Relaxed structures from a DFT study of the reaction O-H* + Ti(OiPr)4 → O-Ti(OiPr)3* + iPrOH (first ligand exchange) on amorphous Ta2O5 with 4.7 OH per nm²

They can include metastable forms and reference structures, such as a clean host or a free molecule. Learned potentials proposed many of the starting structures, and made any amorphous part.

A slab (C12H40O70Ta24Ti), relaxed in r2SCAN+rVV10 with the first 49 atoms held:
147
Lattice="11.1278 0 0 -0.443 11.4116 0 0 0 30" pbc="T T F"
H 3.724 9.519 6
H 2.882 7.387 6.176
O 2.842 9.295 6.318
O 2.924 6.495 6.567
H 0.595 9.244 6.573
H 1.854 0.684 7.546
O 0.745 9.534 7.479
H 6.773 5.905 7.679
O 9.882 7.999 7.74
O 7.698 6.181 7.752
O 4.599 10.291 7.785
O 2.536 0.328 8.125
O 4.84 5.154 8.054
Ta 2.679 9.712 8.248
Ta 3.183 6.081 8.387
O 7.596 0.341 8.471
O 9.711 10.951 8.577
H 5.228 4.593 8.747
O 1.61 5.16 8.701
O 10.525 2.332 8.774
O 10.202 5.142 8.752
Ta 9.133 6.652 8.841
O 3.209 7.957 8.753
Ta 5.841 0.005 9.033
O 1.934 2.64 8.963
Ta 10.502 9.309 9.037
O 4.866 1.625 9.154
Ta 9.224 1.087 9.33
Ta 0.371 3.85 9.551
O 7.918 2.576 9.663
O 1.227 9.525 9.707
Ta 3.028 1.444 9.814
O 8.508 8.423 9.819
O 3.427 10.754 9.916
O -0.254 7.551 10.129
O 3.652 5.793 10.381
O 8.093 5.995 10.474
O 5.946 4.169 10.618
O 5.814 10.594 10.649
Ta 7.89 4.029 10.814
O 9.86 3.814 10.904
O 9.649 0.663 11.041
O 5.704 8.032 10.97
O 10.435 9.963 11.014
O 1.763 1.004 11.234
O 3.557 2.826 11.165
O 1.224 3.877 11.188
Ta 7.494 7.897 11.373
O 2.809 8.551 11.393
Ta 4.33 4.61 11.548
Ta 0.814 8.423 11.546
Ta 4.377 9.52 11.605
Ta -0.198 11.402 12.214
O 1.223 6.735 12.387
O 7.718 9.405 12.469
O 3.778 11.222 12.514
O -0.047 2.022 12.57
O 7.985 3.491 12.567
Ta 1.935 2.725 12.718
O 10.238 8.093 12.75
O 1.004 9.981 12.715
O 5.377 5.516 12.879
Ta 10.006 3.569 12.997
O 2.918 4.613 12.961
O 9.925 5.418 13.013
O 7.705 6.832 13.005
O 4.834 9.016 13.339
O 3.557 2.324 13.716
O 9.728 11.098 13.701
O 1.65 0.872 13.759
O 0.771 3.926 13.824
Ta 1.736 5.843 14.01
Ta 3.506 0.407 14.086
Ta 9.651 7.002 14.096
O 2.976 7.264 14.223
Ta 8.217 10.158 14.162
O 6.748 11.335 14.244
Ta 6.496 5.945 14.323
O 9.325 3.169 14.723
O 0.15 6.59 14.955
O 8.667 8.485 14.974
O 2.921 10.118 15.042
Ta 4.002 8.562 15.128
O 6.335 4.261 15.217
O 8.319 5.732 15.197
O 5.622 7.218 15.257
O 4.881 0.835 15.453
H 3.034 4.47 15.843
O 2.405 5.195 15.773
Ta 8.05 3.826 15.993
Ta 6.58 0.375 16.067
O 5.453 9.713 16.106
O 8.032 10.747 16.178
O 7.441 2.041 16.311
H 6.096 9.12 16.517
H 10.49 4.586 16.697
H 3.081 6.9 16.776
O 3.398 7.821 16.793
H 8.383 10.232 16.91
H 10.48 8.41 16.997
O 9.677 4.306 17.136
H 5.223 5.806 17.447
H 0.82 6.449 17.434
H 1.004 8.901 17.402
H 5.682 3.338 17.571
O 7.422 4.391 17.843
H 8.015 8.012 17.793
C 0.099 8.433 17.794
O 6.348 0.154 17.97
C 6.084 4.025 18.322
C 0.409 7.026 18.274
C 5.202 5.253 18.387
H 6.345 7.983 18.401
H 5.437 10.823 18.359
H 4.17 4.944 18.575
C 7.365 8.313 18.621
H -0.286 9.036 18.622
O 10.336 6.395 18.682
H 7.369 9.405 18.701
H 0.767 3.662 18.819
H 9.888 2.206 18.868
Ti 9.023 5.21 18.903
H 2.33 7.484 19.122
H 5.521 5.911 19.195
C 1.395 7.013 19.429
H 1.166 2.075 19.493
H 6.843 2.41 19.524
C 6.214 3.293 19.639
C 0.593 2.989 19.661
H 1.601 5.99 19.747
C 10.243 2.67 19.799
O 7.898 6.294 19.841
C 7.844 7.703 19.936
H 5.225 2.964 19.964
O 9.5 3.872 19.995
H 8.865 8.064 20.131
H 0.982 7.562 20.278
H 6.635 3.945 20.406
H 0.96 3.469 20.572
H 10.459 0.784 20.819
H 5.918 7.753 20.905
H 8.881 1.558 21.046
C 9.952 1.741 20.963
C 6.941 8.087 21.095
H 6.932 9.17 21.232
H 10.302 2.184 21.897
H 7.289 7.621 22.016

A slab (C12H40O70Ta24Ti), relaxed in r2SCAN+rVV10 with the first 49 atoms held:
147
Lattice="11.1278 0 0 -0.443 11.4116 0 0 0 30" pbc="T T F"
H 3.724 9.519 6
H 2.882 7.387 6.176
O 2.842 9.295 6.318
O 2.924 6.495 6.567
H 0.595 9.244 6.573
H 1.854 0.684 7.546
O 0.745 9.534 7.479
H 6.773 5.905 7.679
O 9.882 7.999 7.74
O 7.698 6.181 7.752
O 4.599 10.291 7.785
O 2.536 0.328 8.125
O 4.84 5.154 8.054
Ta 2.679 9.712 8.248
Ta 3.183 6.081 8.387
O 7.596 0.341 8.471
O 9.711 10.951 8.577
H 5.228 4.593 8.747
O 1.61 5.16 8.701
O 10.525 2.332 8.774
O 10.202 5.142 8.752
Ta 9.133 6.652 8.841
O 3.209 7.957 8.753
Ta 5.841 0.005 9.033
O 1.934 2.64 8.963
Ta 10.502 9.309 9.037
O 4.866 1.625 9.154
Ta 9.224 1.087 9.33
Ta 0.371 3.85 9.551
O 7.918 2.576 9.663
O 1.227 9.525 9.707
Ta 3.028 1.444 9.814
O 8.508 8.423 9.819
O 3.427 10.754 9.916
O -0.254 7.551 10.129
O 3.652 5.793 10.381
O 8.093 5.995 10.474
O 5.946 4.169 10.618
O 5.814 10.594 10.649
Ta 7.89 4.029 10.814
O 9.86 3.814 10.904
O 9.649 0.663 11.041
O 5.704 8.032 10.97
O 10.435 9.963 11.014
O 1.763 1.004 11.234
O 3.557 2.826 11.165
O 1.224 3.877 11.188
Ta 7.494 7.897 11.373
O 2.809 8.551 11.393
Ta 4.33 4.61 11.548
Ta 0.813 8.422 11.546
Ta 4.376 9.52 11.604
Ta -0.197 11.403 12.213
O 1.224 6.735 12.387
O 7.72 9.406 12.468
O 3.779 11.223 12.513
O -0.049 2.023 12.572
O 7.985 3.488 12.568
Ta 1.933 2.727 12.718
O 1.005 9.981 12.715
O 10.238 8.093 12.751
O 5.376 5.517 12.878
Ta 10.003 3.569 13.002
O 2.918 4.615 12.96
O 9.923 5.418 13.012
O 7.704 6.832 13.004
O 4.833 9.015 13.339
O 3.557 2.326 13.716
O 9.732 11.098 13.703
O 1.65 0.873 13.759
O 0.771 3.927 13.824
Ta 1.737 5.843 14.011
Ta 3.507 0.41 14.084
Ta 9.649 7 14.096
O 2.971 7.268 14.226
Ta 8.22 10.156 14.161
O 6.753 11.333 14.245
Ta 6.495 5.946 14.322
O 9.329 3.175 14.732
O 0.148 6.589 14.954
O 8.663 8.484 14.974
O 2.923 10.122 15.046
Ta 4.001 8.565 15.127
O 6.336 4.258 15.212
O 8.315 5.736 15.198
O 5.62 7.219 15.255
O 4.883 0.837 15.45
H 3.016 4.454 15.846
O 2.407 5.195 15.77
Ta 8.045 3.829 15.999
Ta 6.581 0.378 16.066
O 5.461 9.711 16.101
O 8.032 10.747 16.18
O 7.443 2.043 16.313
H 6.126 9.112 16.462
H 10.476 4.619 16.696
H 3.096 6.905 16.789
O 3.403 7.828 16.797
H 10.513 8.569 16.912
H 8.419 10.275 16.922
O 9.667 4.343 17.145
H 5.182 5.745 17.368
H 0.859 6.613 17.364
H 1.028 9.061 17.355
H 5.703 3.293 17.608
C 0.116 8.588 17.724
O 7.412 4.404 17.836
O 6.344 0.152 17.964
C 0.42 7.177 18.197
C 6.081 4.028 18.325
C 5.166 5.232 18.331
H 5.467 10.795 18.341
H 4.141 4.903 18.522
O 10.337 6.53 18.55
H -0.285 9.183 18.551
H 8.298 8.407 18.725
Ti 8.983 5.407 18.808
H 5.818 8.256 18.77
H 0.695 3.822 19.009
H 5.459 5.936 19.107
H 2.311 7.633 19.105
H 9.802 2.405 19.226
C 1.369 7.157 19.382
O 7.802 6.59 19.532
H 6.881 2.497 19.608
C 7.804 8.003 19.625
C 6.226 3.366 19.677
H 1.572 6.133 19.696
C 6.371 8.51 19.678
H 6.371 9.594 19.816
H 1.064 2.356 19.931
C 0.495 3.288 19.94
H 5.246 3.026 20.016
C 10.139 3.001 20.087
O 9.4 4.219 20.083
H 0.933 7.697 20.225
H 6.628 4.067 20.411
H 5.849 8.061 20.526
H 0.841 3.901 20.775
H 9.614 8.032 20.792
C 8.599 8.428 20.848
H 8.649 9.517 20.919
H 10.332 1.295 21.391
H 8.743 2.079 21.448
C 9.816 2.257 21.37
H 8.124 8.041 21.752
H 10.134 2.844 22.233

A slab (C12H40O70Ta24Ti), relaxed in r2SCAN+rVV10 with the first 49 atoms held:
147
Lattice="11.1278 0 0 -0.443 11.4116 0 0 0 30" pbc="T T F"
H 3.724 9.519 6
H 2.882 7.387 6.176
O 2.842 9.295 6.318
O 2.924 6.495 6.567
H 0.595 9.244 6.573
H 1.854 0.684 7.546
O 0.745 9.534 7.479
H 6.773 5.905 7.679
O 9.882 7.999 7.74
O 7.698 6.181 7.752
O 4.599 10.291 7.785
O 2.536 0.328 8.125
O 4.84 5.154 8.054
Ta 2.679 9.712 8.248
Ta 3.183 6.081 8.387
O 7.596 0.341 8.471
O 9.711 10.951 8.577
H 5.228 4.593 8.747
O 1.61 5.16 8.701
O 10.525 2.332 8.774
O 10.202 5.142 8.752
Ta 9.133 6.652 8.841
O 3.209 7.957 8.753
Ta 5.841 0.005 9.033
O 1.934 2.64 8.963
Ta 10.502 9.309 9.037
O 4.866 1.625 9.154
Ta 9.224 1.087 9.33
Ta 0.371 3.85 9.551
O 7.918 2.576 9.663
O 1.227 9.525 9.707
Ta 3.028 1.444 9.814
O 8.508 8.423 9.819
O 3.427 10.754 9.916
O -0.254 7.551 10.129
O 3.652 5.793 10.381
O 8.093 5.995 10.474
O 5.946 4.169 10.618
O 5.814 10.594 10.649
Ta 7.89 4.029 10.814
O 9.86 3.814 10.904
O 9.649 0.663 11.041
O 5.704 8.032 10.97
O 10.435 9.963 11.014
O 1.763 1.004 11.234
O 3.557 2.826 11.165
O 1.224 3.877 11.188
Ta 7.494 7.897 11.373
O 2.809 8.551 11.393
Ta 4.329 4.608 11.547
Ta 0.811 8.42 11.549
Ta 4.374 9.526 11.604
Ta -0.198 11.403 12.212
O 1.236 6.737 12.395
O 7.721 9.399 12.473
O 3.779 11.225 12.509
O -0.053 2.022 12.566
O 7.982 3.486 12.567
Ta 1.928 2.73 12.716
O 1.007 9.984 12.71
O 10.247 8.089 12.755
O 5.376 5.508 12.882
Ta 10.001 3.565 12.999
O 2.912 4.623 12.953
O 9.919 5.415 12.999
O 7.703 6.829 13.005
O 4.843 9.034 13.353
O 3.546 2.335 13.712
O 9.731 11.094 13.703
O 1.641 0.877 13.757
O 0.766 3.927 13.825
Ta 1.738 5.838 14.021
Ta 3.496 0.411 14.08
Ta 9.648 6.988 14.092
Ta 8.229 10.145 14.17
O 6.74 11.315 14.232
Ta 6.492 5.945 14.325
O 2.923 7.305 14.281
O 9.329 3.164 14.726
O 0.137 6.554 14.961
O 8.679 8.475 14.973
O 2.904 10.126 15.021
Ta 4.01 8.581 15.125
O 6.33 4.263 15.234
O 8.314 5.728 15.197
O 5.61 7.225 15.236
O 4.866 0.86 15.438
O 2.457 5.165 15.742
H 3.009 4.38 15.805
Ta 6.56 0.353 16.033
Ta 8.043 3.813 15.992
O 5.385 9.784 16.192
O 8.042 10.74 16.166
O 7.438 2.026 16.277
H 10.474 4.661 16.629
O 3.482 7.877 16.841
H 10.588 8.599 16.785
H 3.198 6.95 16.864
H 8.321 10.167 16.886
O 9.691 4.358 17.108
H 5.591 9.393 17.052
H 0.953 6.686 17.347
H 1.063 9.141 17.305
H 5.134 5.486 17.363
C 0.145 8.649 17.633
H 5.827 3.098 17.755
O 7.462 4.325 17.862
O 6.443 0.149 17.973
C 0.462 7.255 18.146
H 5.723 7.877 18.315
H 8.17 8.301 18.268
C 6.174 3.907 18.406
C 5.174 5.041 18.358
H -0.315 9.248 18.425
H 6.887 0.788 18.535
O 10.382 6.578 18.456
H 4.179 4.654 18.596
Ti 9.045 5.446 18.748
H 0.73 3.896 18.924
H 6.088 9.469 19.046
H 5.434 5.81 19.082
H 2.29 7.789 19.135
C 6.212 8.387 19.148
C 7.685 8.026 19.22
H 9.892 2.45 19.38
O 7.817 6.623 19.39
C 1.354 7.284 19.375
H 1.577 6.272 19.714
H 7.157 2.593 19.814
C 6.385 3.366 19.804
H 1.182 2.519 19.942
C 0.593 3.438 19.906
O 9.48 4.326 20.081
H 5.704 8.076 20.065
H 5.454 2.934 20.175
C 10.255 3.136 20.161
H 0.859 7.821 20.188
H 8.347 9.822 20.223
H 9.441 8.435 20.402
C 8.395 8.738 20.359
H 6.702 4.159 20.483
H 0.969 4.124 20.668
H 7.918 8.485 21.308
C 10.024 2.513 21.527
H 10.557 1.564 21.609
H 8.962 2.333 21.694
H 10.385 3.185 22.307

A slab (C12H40O70Ta24Ti), relaxed in r2SCAN+rVV10 with the first 49 atoms held:
147
Lattice="11.1278 0 0 -0.443 11.4116 0 0 0 30" pbc="T T F"
H 3.724 9.519 6
H 2.882 7.387 6.176
O 2.842 9.295 6.318
O 2.924 6.495 6.567
H 0.595 9.244 6.573
H 1.854 0.684 7.546
O 0.745 9.534 7.479
H 6.773 5.905 7.679
O 9.882 7.999 7.74
O 7.698 6.181 7.752
O 4.599 10.292 7.785
O 2.536 0.328 8.125
O 4.84 5.154 8.054
Ta 2.679 9.712 8.248
Ta 3.183 6.081 8.387
O 7.596 0.341 8.471
O 9.711 10.951 8.577
H 5.228 4.592 8.747
O 1.61 5.16 8.701
O 10.525 2.332 8.774
O 10.202 5.142 8.752
Ta 9.133 6.652 8.841
O 3.209 7.957 8.753
Ta 5.841 0.005 9.033
O 1.934 2.64 8.963
Ta 10.502 9.309 9.037
O 4.866 1.625 9.154
Ta 9.224 1.087 9.33
Ta 0.372 3.85 9.551
O 7.918 2.576 9.663
O 1.227 9.526 9.707
Ta 3.028 1.444 9.814
O 8.508 8.423 9.819
O 3.427 10.754 9.916
O -0.254 7.551 10.128
O 3.652 5.792 10.381
O 8.093 5.994 10.474
O 5.946 4.169 10.618
O 5.814 10.594 10.649
Ta 7.89 4.029 10.814
O 9.86 3.814 10.904
O 9.649 0.663 11.041
O 5.704 8.032 10.97
O 10.435 9.963 11.014
O 1.763 1.004 11.234
O 3.557 2.826 11.165
O 1.224 3.877 11.188
Ta 7.494 7.897 11.373
O 2.809 8.551 11.393
Ta 4.327 4.61 11.55
Ta 0.807 8.428 11.542
Ta 4.377 9.515 11.602
Ta -0.207 11.402 12.22
O 1.215 6.756 12.394
O 7.687 9.413 12.455
O 3.777 11.199 12.525
O -0.037 2.029 12.574
O 8.009 3.51 12.589
Ta 1.955 2.718 12.721
O 10.195 8.088 12.695
O 0.983 9.976 12.732
O 5.375 5.507 12.882
Ta 10.035 3.587 12.989
O 2.92 4.597 12.951
O 9.97 5.424 13.002
O 7.697 6.819 12.991
O 4.836 8.994 13.334
O 3.584 2.287 13.681
O 9.691 11.113 13.689
O 1.643 0.868 13.779
O 0.8 3.922 13.851
Ta 1.745 5.85 14.004
Ta 3.497 0.384 14.097
Ta 9.646 7.022 14.075
O 3.071 7.156 14.195
Ta 8.172 10.174 14.154
O 6.664 11.316 14.24
Ta 6.491 5.948 14.319
O 9.397 3.183 14.767
O 0.152 6.694 14.913
O 8.646 8.495 14.934
O 2.895 10.056 15.005
Ta 4.023 8.537 15.115
O 8.33 5.693 15.155
O 6.282 4.3 15.284
O 5.661 7.232 15.262
O 4.811 0.776 15.518
O 2.343 5.305 15.824
Ta 8.011 3.78 15.897
Ta 6.544 0.326 16.082
O 5.427 9.669 16.12
O 8.008 10.76 16.131
O 7.348 2.042 16.27
H 1.891 4.597 16.289
H -0.216 9.171 16.266
H 10.879 0.157 16.735
H 2.991 6.844 16.675
O 3.351 7.755 16.729
H 6.021 9.124 16.667
H 8.464 10.24 16.83
H 1.017 11.19 16.984
C -0.269 9.518 17.305
C 0.007 11.008 17.356
O 8.552 4.299 17.61
H 5.559 6.311 17.609
O 9.509 9.267 17.749
H 1.714 8.879 17.837
O 6.484 0.036 17.977
H 8.671 5.19 18.006
H 0.48 7.646 18.048
C 0.686 8.713 18.155
H 4.763 8.472 18.445
O 6.801 8.512 18.437
H 6.203 10.593 18.394
H -0.055 11.373 18.385
C 5.492 6.485 18.683
Ti 8.556 8.289 18.93
H 4.535 6.089 19.026
C 5.574 7.969 18.98
O 9.029 6.521 19.131
H 6.295 5.942 19.187
H 0.583 8.999 19.207
H 9.088 0.091 19.482
H 9.622 4.707 19.832
H 0.475 6.195 19.84
C 9.527 5.725 20.226
C 5.473 8.29 20.46
O 8.797 9.057 20.52
C 8.898 0.027 20.555
H 5.561 9.364 20.633
C -0.236 6.217 20.666
H 7.378 11.343 20.705
H 4.504 7.96 20.841
H 9.228 0.961 21.014
H 7.553 5.36 21.028
H 10.823 7.24 21.043
H 6.257 7.785 21.029
H 10.267 10.379 21.015
C 9.185 10.26 21.172
C 8.524 5.723 21.366
H 0.146 5.58 21.466
H 8.407 6.732 21.768
H 8.871 5.071 22.169
C 8.903 10.107 22.655
H 7.833 9.969 22.817
H 9.43 9.242 23.061
H 9.225 10.997 23.198

A slab (H12O66Ta24), relaxed in r2SCAN+rVV10 with the first 49 atoms held:
102
Lattice="11.1278 0 0 -0.443 11.4116 0 0 0 30" pbc="T T F"
H 3.724 9.519 6
H 2.882 7.387 6.176
O 2.842 9.295 6.318
O 2.924 6.495 6.567
H 0.595 9.244 6.573
H 1.854 0.684 7.546
O 0.745 9.534 7.479
H 6.773 5.905 7.679
O 9.882 7.999 7.74
O 7.698 6.181 7.752
O 4.599 10.292 7.785
O 2.536 0.328 8.125
O 4.84 5.154 8.054
Ta 2.679 9.712 8.248
Ta 3.183 6.081 8.387
O 7.596 0.341 8.471
O 9.711 10.951 8.577
H 5.228 4.592 8.747
O 1.61 5.16 8.701
O 10.525 2.332 8.774
O 10.202 5.142 8.752
Ta 9.133 6.652 8.841
O 3.209 7.957 8.753
Ta 5.841 0.005 9.033
O 1.934 2.64 8.963
Ta 10.502 9.309 9.037
O 4.866 1.625 9.154
Ta 9.224 1.087 9.33
Ta 0.372 3.85 9.551
O 7.918 2.576 9.663
O 1.227 9.526 9.707
Ta 3.028 1.444 9.814
O 8.508 8.423 9.819
O 3.427 10.754 9.916
O -0.254 7.551 10.128
O 3.652 5.792 10.381
O 8.093 5.994 10.474
O 5.946 4.169 10.618
O 5.814 10.594 10.649
Ta 7.89 4.029 10.814
O 9.86 3.814 10.904
O 9.649 0.663 11.041
O 5.704 8.032 10.97
O 10.435 9.963 11.014
O 1.763 1.004 11.234
O 3.557 2.826 11.165
O 1.224 3.877 11.188
Ta 7.494 7.897 11.373
O 2.809 8.551 11.393
Ta 4.336 4.613 11.548
Ta 0.832 8.478 11.512
Ta 4.396 9.506 11.646
Ta 0.222 0.014 12.22
O 1.213 6.717 12.308
O 7.728 9.409 12.457
O 3.732 11.206 12.506
O -0.049 2.04 12.553
O 8.014 3.523 12.591
Ta 1.961 2.697 12.726
O 10.262 8.105 12.738
O 1.007 10.005 12.711
O 5.384 5.533 12.872
Ta 10.05 3.605 12.977
O 2.945 4.574 12.973
O 9.974 5.445 12.985
O 7.717 6.837 13.004
O 4.839 9.008 13.337
O 3.536 2.239 13.703
O 9.692 11.114 13.694
O 1.578 0.861 13.765
O 0.809 3.933 13.852
Ta 1.726 5.877 13.869
Ta 3.415 0.294 14.085
Ta 9.667 7.028 14.083
O 3.077 7.112 14.133
Ta 8.19 10.155 14.159
O 6.688 11.287 14.23
Ta 6.487 5.972 14.323
O 9.411 3.171 14.746
O 0.184 6.647 14.894
O 8.664 8.487 14.966
O 2.847 10.022 15.023
O 6.268 4.304 15.244
O 8.334 5.677 15.153
O 5.653 7.242 15.287
Ta 3.939 8.454 15.253
O 4.781 0.74 15.45
Ta 8.001 3.765 15.839
O 2.359 5.417 15.935
Ta 6.485 0.324 16.042
O 7.326 2.031 16.177
O 5.385 9.688 16.16
O 7.97 10.741 16.17
H 2.721 6.295 16.372
H 1.692 5.052 16.524
H 6.065 9.101 16.512
O 3.254 7.665 16.696
H 8.364 10.289 16.919
O 8.517 4.194 17.605
O 6.355 0.202 17.959
H 8.363 3.647 18.379
H 5.47 10.907 18.434

A slab (C9H32O69Ta24Ti), relaxed in r2SCAN+rVV10 with the first 49 atoms held:
135
Lattice="11.1278 0 0 -0.443 11.4116 0 0 0 30" pbc="T T F"
H 3.724 9.519 6
H 2.882 7.387 6.176
O 2.842 9.295 6.318
O 2.924 6.495 6.567
H 0.595 9.244 6.573
H 1.854 0.684 7.546
O 0.745 9.534 7.479
H 6.773 5.905 7.679
O 9.882 7.999 7.74
O 7.698 6.181 7.752
O 4.599 10.291 7.785
O 2.536 0.328 8.125
O 4.84 5.154 8.054
Ta 2.679 9.712 8.248
Ta 3.183 6.081 8.387
O 7.596 0.341 8.471
O 9.711 10.951 8.577
H 5.228 4.593 8.747
O 1.61 5.16 8.701
O 10.525 2.332 8.774
O 10.202 5.142 8.752
Ta 9.133 6.652 8.841
O 3.209 7.957 8.753
Ta 5.841 0.005 9.033
O 1.934 2.64 8.963
Ta 10.502 9.309 9.037
O 4.866 1.625 9.154
Ta 9.224 1.087 9.33
Ta 0.371 3.85 9.551
O 7.918 2.576 9.663
O 1.227 9.525 9.707
Ta 3.028 1.444 9.814
O 8.508 8.423 9.819
O 3.427 10.754 9.916
O -0.254 7.551 10.129
O 3.652 5.793 10.381
O 8.093 5.995 10.474
O 5.946 4.169 10.618
O 5.814 10.594 10.649
Ta 7.89 4.029 10.814
O 9.86 3.814 10.904
O 9.649 0.663 11.041
O 5.704 8.032 10.97
O 10.435 9.963 11.014
O 1.763 1.004 11.234
O 3.557 2.826 11.165
O 1.224 3.877 11.188
Ta 7.494 7.897 11.373
O 2.809 8.551 11.393
Ta 4.329 4.62 11.556
Ta 0.796 8.419 11.56
Ta 4.37 9.517 11.571
Ta -0.23 11.407 12.229
O -0.047 2.038 12.543
O 1.267 6.78 12.456
O 7.706 9.388 12.467
O 3.768 11.144 12.533
O 7.998 3.51 12.591
Ta 1.944 2.717 12.708
O 10.223 8.064 12.717
O 0.986 9.988 12.719
O 5.351 5.586 12.859
Ta 10.021 3.573 13.01
O 2.926 4.579 12.966
O 9.98 5.409 12.982
O 7.707 6.802 12.978
O 4.871 8.957 13.332
O 3.576 2.236 13.647
O 9.661 11.13 13.688
O 1.591 0.877 13.783
O 0.794 3.907 13.856
Ta 3.435 0.356 14.08
Ta 1.751 5.816 14.06
Ta 9.649 6.985 14.085
Ta 8.166 10.153 14.183
O 6.609 11.205 14.214
Ta 6.514 5.935 14.301
O 3.089 7.103 14.348
O 9.388 3.131 14.774
O 0.143 6.626 14.937
O 8.66 8.453 14.918
Ta 4.042 8.612 15.031
O 2.788 9.984 14.956
O 6.23 4.204 15.104
O 8.299 5.615 15.113
O 5.78 7.227 15.347
O 4.717 0.689 15.499
Ta 7.882 3.637 15.815
O 2.344 5.209 15.854
Ta 6.439 0.15 16.091
O 7.276 1.89 16.151
O 5.337 9.582 16.154
O 7.918 10.613 16.179
H 1.859 4.52 16.317
H 3.364 6.804 16.737
H 7.894 9.819 16.769
O 3.747 7.694 16.852
H 4.398 4.208 17.113
Ti 5.791 7.958 17.455
O 8.174 4.216 17.576
O 7.543 8.448 17.631
H 9.363 6.519 17.804
H 9.493 8.985 17.841
H 7.64 4.972 17.89
O 6.328 0.031 17.983
O 5.918 6.194 17.994
H 2.903 9.917 17.969
H 5.644 3.464 18.144
C 4.743 4.083 18.14
C 8.723 8.477 18.439
H 5.705 10.628 18.485
H 3.974 3.546 18.701
C 9.19 7.068 18.73
C 5.008 5.429 18.793
H 4.059 5.981 18.853
O 5.151 8.834 18.919
C 3.067 10.059 19.037
H 3.559 11.021 19.192
H 8.447 6.537 19.33
H 10.127 7.095 19.291
H 8.101 10.29 19.435
H 3.366 7.981 19.459
H 2.095 10.085 19.535
C 3.904 8.926 19.609
C 8.443 9.286 19.692
H 6.516 4.715 20.158
C 5.59 5.295 20.189
H 7.669 8.799 20.288
H 9.35 9.372 20.293
H 5.807 6.279 20.609
H 4.889 4.779 20.849
C 4.201 9.12 21.086
H 4.748 10.053 21.237
H 4.804 8.298 21.473
H 3.272 9.168 21.657

A slab (C9H32O69Ta24Ti), relaxed in r2SCAN+rVV10 with the first 49 atoms held:
135
Lattice="11.1278 0 0 -0.443 11.4116 0 0 0 30" pbc="T T F"
H 3.724 9.519 6
H 2.882 7.387 6.176
O 2.842 9.295 6.318
O 2.924 6.495 6.567
H 0.595 9.244 6.573
H 1.854 0.684 7.546
O 0.745 9.534 7.479
H 6.773 5.905 7.679
O 9.882 7.999 7.74
O 7.698 6.181 7.752
O 4.599 10.291 7.785
O 2.536 0.328 8.125
O 4.84 5.154 8.054
Ta 2.679 9.712 8.248
Ta 3.183 6.081 8.387
O 7.596 0.341 8.471
O 9.711 10.951 8.577
H 5.228 4.593 8.747
O 1.61 5.16 8.701
O 10.525 2.332 8.774
O 10.202 5.142 8.752
Ta 9.133 6.652 8.841
O 3.209 7.957 8.753
Ta 5.841 0.005 9.033
O 1.934 2.64 8.963
Ta 10.502 9.309 9.037
O 4.866 1.625 9.154
Ta 9.224 1.087 9.33
Ta 0.371 3.85 9.551
O 7.918 2.576 9.663
O 1.227 9.525 9.707
Ta 3.028 1.444 9.814
O 8.508 8.423 9.819
O 3.427 10.754 9.916
O -0.254 7.551 10.129
O 3.652 5.793 10.381
O 8.093 5.995 10.474
O 5.946 4.169 10.618
O 5.814 10.594 10.649
Ta 7.89 4.029 10.814
O 9.86 3.814 10.904
O 9.649 0.663 11.041
O 5.704 8.032 10.97
O 10.435 9.963 11.014
O 1.763 1.004 11.234
O 3.557 2.826 11.165
O 1.224 3.877 11.188
Ta 7.494 7.897 11.373
O 2.809 8.551 11.393
Ta 4.332 4.622 11.561
Ta 0.795 8.42 11.558
Ta 4.37 9.52 11.567
Ta -0.229 11.402 12.232
O 1.256 6.774 12.44
O -0.038 2.031 12.538
O 7.706 9.393 12.465
O 3.779 11.158 12.523
O 8.002 3.502 12.583
Ta 1.949 2.718 12.706
O 10.216 8.065 12.713
O 0.985 9.986 12.719
O 5.355 5.556 12.89
Ta 10.035 3.574 12.979
O 2.919 4.586 12.96
O 9.966 5.41 12.975
O 7.686 6.8 12.99
O 4.883 8.97 13.325
O 3.587 2.259 13.647
O 9.671 11.118 13.697
O 1.608 0.886 13.78
O 0.789 3.91 13.848
Ta 1.747 5.825 14.049
Ta 3.457 0.379 14.073
Ta 9.639 6.984 14.078
Ta 8.165 10.149 14.185
O 6.632 11.23 14.224
Ta 6.502 5.928 14.343
O 3.078 7.123 14.316
O 9.388 3.08 14.727
O 0.14 6.629 14.922
O 8.632 8.438 14.904
O 2.781 10.009 14.931
Ta 4.024 8.63 15.013
O 8.316 5.595 15.13
O 6.246 4.218 15.169
O 5.725 7.2 15.392
O 4.734 0.706 15.497
Ta 7.945 3.618 15.807
O 2.342 5.238 15.851
Ta 6.44 0.142 16.106
O 5.309 9.604 16.149
O 7.301 1.901 16.17
O 7.9 10.564 16.198
H 1.852 4.557 16.321
H 3.247 6.893 16.74
O 3.623 7.79 16.831
H 7.888 9.765 16.786
H 4.499 4.141 17.011
H 10.042 8.576 17.152
H 9.654 6.867 17.428
Ti 5.646 7.984 17.51
O 8.47 4.098 17.562
O 7.44 8.37 17.675
C 9.776 7.839 17.911
O 6.316 0.063 17.992
H 2.719 9.909 17.975
C 4.701 4.055 18.078
H 5.706 3.649 18.219
O 5.467 6.335 18.185
H 8.412 3.495 18.308
H 3.992 3.345 18.511
H 5.634 10.662 18.493
H 3.552 5.778 18.622
H 10.601 7.768 18.623
C 8.495 8.221 18.632
C 4.576 5.401 18.768
O 5.069 9.043 18.905
C 2.916 10.123 19.026
H 8.619 9.208 19.1
H 3.369 11.114 19.104
H 7.995 6.223 19.246
H 3.362 8.086 19.527
C 3.837 9.072 19.624
H 1.964 10.135 19.561
C 8.128 7.207 19.698
H 7.202 7.487 20.203
C 4.864 5.317 20.258
H 5.876 4.94 20.422
H 8.927 7.149 20.44
H 4.158 4.641 20.743
H 4.783 6.3 20.724
C 4.15 9.347 21.084
H 4.616 10.33 21.186
H 4.838 8.599 21.482
H 3.237 9.333 21.681
